Relaxed surfaces of Zn2AlCuS4 (I-4)

Miller indices refer to the conventional cell with roughly a = 5.4 Å, c = 10.7 Å. A slab's termination, or an adsorbate's site, needn't be the most stable one. Unless it was free, the lattice is the bulk crystal's, which may come from another functional.

A (100) slab (4 Al, 4 Cu, 16 S and 8 Zn atoms), relaxed in r2SCAN:
32
Lattice="5.3316 0 0 0 10.6651 0 0 0 24.8939" pbc="T T F"
S 1.456 9.596 6.758
S 4.026 6.527 6.932
Zn 2.646 8.078 7.804
Zn 0.243 10.06 8.45
Al 4.965 5.906 8.704
Cu 2.685 2.684 9.247
S 1.434 6.696 9.685
S 3.894 9.273 9.739
S 1.259 1.216 9.801
S 4.152 4.102 9.817
Cu 5.314 7.939 10.941
Al 2.704 10.641 11.069
Zn 0.049 2.637 11.206
Zn 2.595 5.33 11.17
S 1.329 9.311 12.318
S 3.924 1.319 12.444
S 4.073 6.652 12.45
S 1.337 3.979 12.576
Zn 2.617 7.969 13.688
Zn 0.071 10.662 13.723
Al 5.293 5.308 13.825
Cu 2.683 2.606 13.953
S 1.407 6.548 15.093
S 3.846 9.434 15.077
S 1.231 1.364 15.209
S 4.104 3.941 15.155
Cu 5.312 8.017 15.647
Al 3.032 0.573 16.19
Zn 2.422 4.727 16.444
Zn 0.019 2.745 17.09
S 3.971 1.195 17.962
S 1.209 4.264 18.136

A (100) slab with CO added as an adsorbate (8 Al, 1 C, 8 Cu, 1 O, 32 S and 16 Zn atoms), relaxed in r2SCAN with the first 36 atoms held:
66
Lattice="10.6632 0 0 0 10.6651 0 0 0 24.8939" pbc="T T F"
S 1.456 9.596 5.508
S 6.788 9.596 5.508
S 4.026 6.527 5.682
S 9.358 6.527 5.682
Zn 2.646 8.078 6.554
Zn 7.978 8.078 6.554
Zn 0.243 10.06 7.2
Zn 5.575 10.06 7.2
Al 4.965 5.906 7.454
Al 10.297 5.906 7.454
Cu 2.685 2.684 7.997
Cu 8.017 2.684 7.997
S 1.434 6.696 8.435
S 6.766 6.696 8.435
S 3.894 9.273 8.489
S 9.225 9.273 8.489
S 1.259 1.216 8.551
S 6.591 1.216 8.551
S 4.152 4.102 8.567
S 9.483 4.102 8.567
Cu 5.314 7.939 9.691
Cu 10.646 7.939 9.691
Al 2.704 10.641 9.819
Al 8.036 10.641 9.819
Zn 2.595 5.33 9.92
Zn 7.927 5.33 9.92
Zn 0.049 2.637 9.956
Zn 5.381 2.637 9.956
S 1.329 9.311 11.068
S 6.661 9.311 11.068
S 3.924 1.319 11.194
S 9.256 1.319 11.194
S 4.073 6.652 11.2
S 9.405 6.652 11.2
S 1.337 3.979 11.326
S 6.669 3.979 11.326
Zn 2.652 7.991 12.443
Zn 7.93 7.962 12.437
Zn 0.072 10.661 12.473
Zn 5.417 10.66 12.468
Al 5.277 5.309 12.564
Al 10.628 5.311 12.574
Cu 2.665 2.59 12.688
Cu 8.032 2.629 12.697
S 1.416 6.558 13.835
S 6.603 6.655 13.831
S 3.988 9.326 13.84
S 9.164 9.432 13.826
S 6.576 1.38 13.938
S 4.088 3.932 13.88
S 9.419 3.98 13.921
S 1.261 1.318 13.97
Cu 10.64 8.019 14.374
Al 3.082 0.47 14.883
Al 8.368 0.586 14.929
Zn 7.658 4.849 15.08
Cu 5.236 7.929 15.119
Zn 2.415 4.725 15.172
Zn 5.344 2.744 15.788
Zn -0.001 2.776 15.829
S 4.024 1.125 16.652
S 9.291 1.218 16.706
S 6.494 4.321 16.807
S 1.252 4.237 16.89
C 5.181 7.827 16.944
O 5.138 7.789 18.07

A (100) slab (8 Al, 8 Cu, 32 S and 16 Zn atoms), relaxed in r2SCAN with the first 36 atoms held:
64
Lattice="10.6632 0 0 0 10.6651 0 0 0 24.8939" pbc="T T F"
S 1.456 9.596 5.508
S 6.788 9.596 5.508
S 4.026 6.527 5.682
S 9.358 6.527 5.682
Zn 2.646 8.078 6.554
Zn 7.978 8.078 6.554
Zn 0.243 10.06 7.2
Zn 5.575 10.06 7.2
Al 4.965 5.906 7.454
Al 10.297 5.906 7.454
Cu 2.685 2.684 7.997
Cu 8.017 2.684 7.997
S 1.434 6.696 8.435
S 6.766 6.696 8.435
S 3.894 9.273 8.489
S 9.225 9.273 8.489
S 1.259 1.216 8.551
S 6.591 1.216 8.551
S 4.152 4.102 8.567
S 9.483 4.102 8.567
Cu 5.314 7.939 9.691
Cu 10.646 7.939 9.691
Al 2.704 10.641 9.819
Al 8.036 10.641 9.819
Zn 2.595 5.33 9.92
Zn 7.927 5.33 9.92
Zn 0.049 2.637 9.956
Zn 5.381 2.637 9.956
S 1.329 9.311 11.068
S 6.661 9.311 11.068
S 3.924 1.319 11.194
S 9.256 1.319 11.194
S 4.073 6.652 11.2
S 9.405 6.652 11.2
S 1.337 3.979 11.326
S 6.669 3.979 11.326
Zn 2.625 7.975 12.44
Zn 7.945 7.964 12.433
Zn 0.073 0.001 12.473
Zn 5.402 -0.001 12.472
Al 5.294 5.308 12.576
Al 10.627 5.31 12.573
Cu 2.684 2.615 12.695
Cu 8.015 2.603 12.701
S 1.41 6.547 13.837
S 6.735 6.549 13.847
S 3.843 9.441 13.834
S 9.18 9.43 13.82
S 4.105 3.94 13.905
S 9.436 3.942 13.901
S 1.231 1.374 13.953
S 6.569 1.359 13.963
Cu 5.298 8.01 14.394
Cu 10.647 8.014 14.392
Al 8.371 0.565 14.939
Al 3.018 0.574 14.953
Zn 2.426 4.723 15.194
Zn 7.753 4.727 15.194
Zn 5.356 2.735 15.828
Zn 0.012 2.755 15.826
S 3.949 1.217 16.721
S 9.323 1.182 16.705
S 6.563 4.228 16.893
S 1.192 4.283 16.875

A (100) slab (8 Al, 8 Cu, 32 S and 16 Zn atoms), relaxed in HSE06+D4 with the first 36 atoms held:
64
Lattice="10.6632 0 0 0 10.6651 0 0 0 24.8939" pbc="T T F"
S 1.456 9.596 5.508
S 6.788 9.596 5.508
S 4.026 6.527 5.682
S 9.358 6.527 5.682
Zn 2.646 8.078 6.554
Zn 7.978 8.078 6.554
Zn 0.243 10.06 7.2
Zn 5.575 10.06 7.2
Al 4.965 5.906 7.454
Al 10.297 5.906 7.454
Cu 2.685 2.684 7.997
Cu 8.017 2.684 7.997
S 1.434 6.696 8.435
S 6.766 6.696 8.435
S 3.894 9.273 8.489
S 9.225 9.273 8.489
S 1.259 1.216 8.551
S 6.591 1.216 8.551
S 4.152 4.102 8.567
S 9.483 4.102 8.567
Cu 5.314 7.939 9.691
Cu 10.646 7.939 9.691
Al 2.704 10.641 9.819
Al 8.036 10.641 9.819
Zn 2.595 5.33 9.92
Zn 7.927 5.33 9.92
Zn 0.049 2.637 9.956
Zn 5.381 2.637 9.956
S 1.329 9.311 11.068
S 6.661 9.311 11.068
S 3.924 1.319 11.194
S 9.256 1.319 11.194
S 4.073 6.652 11.2
S 9.405 6.652 11.2
S 1.337 3.979 11.326
S 6.669 3.979 11.326
Zn 2.62 7.973 12.425
Zn 7.952 7.973 12.425
Zn 0.073 0.001 12.456
Zn 5.404 0.001 12.456
Al 5.295 5.308 12.551
Al 10.627 5.308 12.551
Cu 2.681 2.618 12.674
Cu 8.013 2.618 12.674
S 1.402 6.544 13.806
S 6.734 6.544 13.806
S 3.847 9.438 13.806
S 9.179 9.438 13.806
S 1.229 1.36 13.943
S 6.561 1.36 13.943
S 4.124 3.943 13.873
S 9.455 3.943 13.873
Cu 5.311 8.012 14.44
Cu 10.642 8.012 14.44
Al 3.028 0.567 14.905
Al 8.359 0.567 14.905
Zn 2.434 4.739 15.15
Zn 7.766 4.739 15.15
Zn 0.034 2.739 15.79
Zn 5.365 2.739 15.79
S 3.96 1.2 16.668
S 9.292 1.2 16.668
S 1.213 4.273 16.842
S 6.544 4.273 16.842

A (100) slab with CO added as an adsorbate (8 Al, 1 C, 8 Cu, 1 O, 32 S and 16 Zn atoms), relaxed in HSE06+D4 with the first 36 atoms held:
66
Lattice="10.6632 0 0 0 10.6651 0 0 0 24.8939" pbc="T T F"
S 1.456 9.596 5.508
S 6.788 9.596 5.508
S 4.026 6.527 5.682
S 9.358 6.527 5.682
Zn 2.646 8.078 6.554
Zn 7.978 8.078 6.554
Zn 0.243 10.06 7.2
Zn 5.575 10.06 7.2
Al 4.965 5.906 7.454
Al 10.297 5.906 7.454
Cu 2.685 2.684 7.997
Cu 8.017 2.684 7.997
S 1.434 6.696 8.435
S 6.766 6.696 8.435
S 3.894 9.273 8.489
S 9.225 9.273 8.489
S 1.259 1.216 8.551
S 6.591 1.216 8.551
S 4.152 4.102 8.567
S 9.483 4.102 8.567
Cu 5.314 7.939 9.691
Cu 10.646 7.939 9.691
Al 2.704 10.641 9.819
Al 8.036 10.641 9.819
Zn 2.595 5.33 9.92
Zn 7.927 5.33 9.92
Zn 0.049 2.637 9.956
Zn 5.381 2.637 9.956
S 1.329 9.311 11.068
S 6.661 9.311 11.068
S 3.924 1.319 11.194
S 9.256 1.319 11.194
S 4.073 6.652 11.2
S 9.405 6.652 11.2
S 1.337 3.979 11.326
S 6.669 3.979 11.326
Zn 2.653 7.993 12.429
Zn 7.932 7.964 12.425
Zn 0.072 -0.001 12.456
Al 5.283 5.313 12.543
Zn 5.412 10.655 12.456
Al 10.629 5.311 12.55
Cu 2.667 2.601 12.67
Cu 8.031 2.637 12.674
S 1.409 6.556 13.801
S 6.611 6.646 13.801
S 3.978 9.335 13.821
S 9.168 9.434 13.807
S 6.571 1.374 13.923
S 4.114 3.935 13.854
S 9.444 3.977 13.894
S 1.258 1.314 13.956
Cu 10.639 8.014 14.431
Al 3.078 0.47 14.851
Al 8.361 0.579 14.891
Zn 7.68 4.851 15.046
Zn 2.428 4.747 15.124
Cu 5.252 7.937 15.094
Zn 5.355 2.743 15.758
Zn 0.029 2.755 15.786
S 4.018 1.123 16.614
S 9.276 1.22 16.661
S 1.27 4.234 16.846
S 6.5 4.335 16.771
C 5.234 7.846 16.96
O 5.227 7.816 18.079
